Relaxed structures: CdAt2

In CdAt2, a fraction x of the At atoms was replaced by Cl. Every composition used one cell of 12 atoms with 8 of these sites, and the atoms and the lattice relaxed.

CdAt2 (Fdd2), relaxed in PBEsol:
{"group": "Fdd2", "cell": {"a": 9.086, "b": 9.102, "c": 12.464}, "sites": [["At", "16b", 0.016, 0.2657, 0.875], ["Cd", "8a", 0, 0, 0]]}

CdAt2 (Fdd2), relaxed in r2SCAN:
{"group": "Fdd2", "cell": {"a": 9.406, "b": 9.411, "c": 12.6}, "sites": [["At", "16b", 0.0095, 0.2594, 0.875], ["Cd", "8a", 0, 0, 0]]}

CdAt2 (Fdd2), relaxed in HSE06:
{"group": "Fdd2", "cell": {"a": 9.588, "b": 9.622, "c": 12.598}, "sites": [["At", "16b", 0.0045, 0.2538, 0.125], ["Cd", "8a", 0, 0, 0.2499]]}

Cd4At7Cl (P1), relaxed in r2SCAN:
12
Lattice="-3.2426 -3.3604 -6.1597 -3.3291 -3.3425 6.194 -6.572 6.7033 0.0523" pbc="T T T"
At -8.103 1.593 -4.651
At -4.969 -1.73 -4.491
At -4.93 -4.933 -1.543
At -8.215 -1.865 -1.507
Cl -1.631 -1.329 -1.497
At -4.904 1.759 -1.493
Cd -0.04 -0.004 -0.033
Cd -6.581 -0.043 0.055
At -4.741 -1.728 1.549
At -8.421 1.615 1.569
Cd -6.638 3.304 3.105
Cd -6.502 -3.347 3.184

Cd4At7Cl (P1), relaxed in HSE06:
12
Lattice="-3.3361 -3.4815 -6.1089 -3.4462 -3.458 6.1511 -6.7517 6.9096 0.0654" pbc="T T T"
At -8.426 1.578 -4.643
At -5.005 -1.805 -4.414
At -5.089 -5.205 -1.536
At -8.453 -1.845 -1.495
Cl -1.682 -1.257 -1.459
At -5.051 1.721 -1.467
Cd -6.772 -0.058 0.055
At -4.984 -1.796 1.55
At -8.584 1.627 1.572
Cd -6.845 3.394 3.072
Cd -6.713 -3.451 3.178
Cd -3.473 -3.447 6.134

CdAtCl (C2), relaxed in PBEsol:
{"group": "C2", "cell": {"a": 9.101, "b": 11.254, "c": 6.15, "beta": 132.47}, "sites": [["At", "4c", 0.2496, 0.3751, 0.0435], ["Cd", "2a", 0, 0.0006, 0], ["Cd", "2b", 0, 0.2494, 0.5], ["Cl", "4c", 0.2079, 0.1249, 0.4578]]}

CdAtCl (C2), relaxed in r2SCAN:
{"group": "C2", "cell": {"a": 9.358, "b": 11.167, "c": 6.354, "beta": 132.76}, "sites": [["At", "4c", 0.2498, 0.375, 0.0349], ["Cd", "2a", 0, 0.001, 0], ["Cd", "2b", 0, 0.2489, 0.5], ["Cl", "4c", 0.2024, 0.125, 0.4524]]}

CdAtCl (C2), relaxed in HSE06:
{"group": "C2", "cell": {"a": 9.523, "b": 11.519, "c": 6.406, "beta": 132.2}, "sites": [["At", "4c", 0.2494, 0.125, 0.5218], ["Cd", "2a", 0, 0.9997, 0], ["Cd", "2b", 0, 0.7504, 0.5], ["Cl", "4c", 0.1869, 0.875, 0.9366]]}

Cd4AtCl7 (P1), relaxed in r2SCAN:
12
Lattice="-2.8413 -2.9742 -5.6977 -3.0347 -2.9987 5.8179 -5.8603 5.9567 0.0936" pbc="T T T"
Cl -4.261 -1.585 -4.216
Cl -7.374 1.494 -4.092
Cl -7.24 4.469 -1.365
Cl -7.371 -1.415 -1.269
At -4.31 1.839 -1.347
Cl -10.303 1.383 -1.24
Cd -5.867 5.942 0.095
Cd -5.841 -0.024 0.152
Cl -4.434 -1.668 1.388
Cl -7.322 1.439 1.575
Cd -5.866 -3.029 2.932
Cd -5.984 2.991 2.992

Cd4AtCl7 (P1), relaxed in HSE06 (doubtful: it relaxed to a cell whose proportions differ from the given one's by over 8%):
12
Lattice="-3.1411 -3.1996 -5.3979 -3.4391 -3.2495 5.5633 -6.5277 6.3969 0.1169" pbc="T T T"
Cl -4.474 -1.631 -4.061
Cl -8.475 1.526 -3.808
Cl -1.516 -1.362 -1.443
At -4.862 1.787 -1.293
Cl -8.221 -1.392 -1.116
Cl -11.437 1.211 -1.04
Cd -6.53 -0.027 0.125
Cd -6.514 6.36 0.122
Cl -5.197 -1.728 1.372
Cl -7.954 1.478 1.57
Cd -6.587 -3.224 2.825
Cd -6.706 3.135 2.937

CdCl2 (Fdd2), relaxed in PBEsol:
{"group": "Fdd2", "cell": {"a": 8.039, "b": 8.04, "c": 11.345}, "sites": [["Cd", "8a", 0, 0, 0], ["Cl", "16b", 0.0013, 0.2513, 0.875]]}

CdCl2 (started in Fdd2), relaxed in r2SCAN:
{"group": "I-42d", "cell": {"a": 5.531, "c": 11.8}, "sites": [["Cd", "4a", 0, 0, 0], ["Cl", "8d", 0.238, 0.25, 0.625]]}

CdCl2 (Fdd2), relaxed in HSE06 (doubtful: it relaxed to a cell whose proportions differ from the given one's by over 8%):
{"group": "Fdd2", "cell": {"a": 8.897, "b": 8.902, "c": 10.932}, "sites": [["Cd", "8a", 0, 0, 0.25], ["Cl", "16b", 0.0171, 0.2671, 0.625]]}
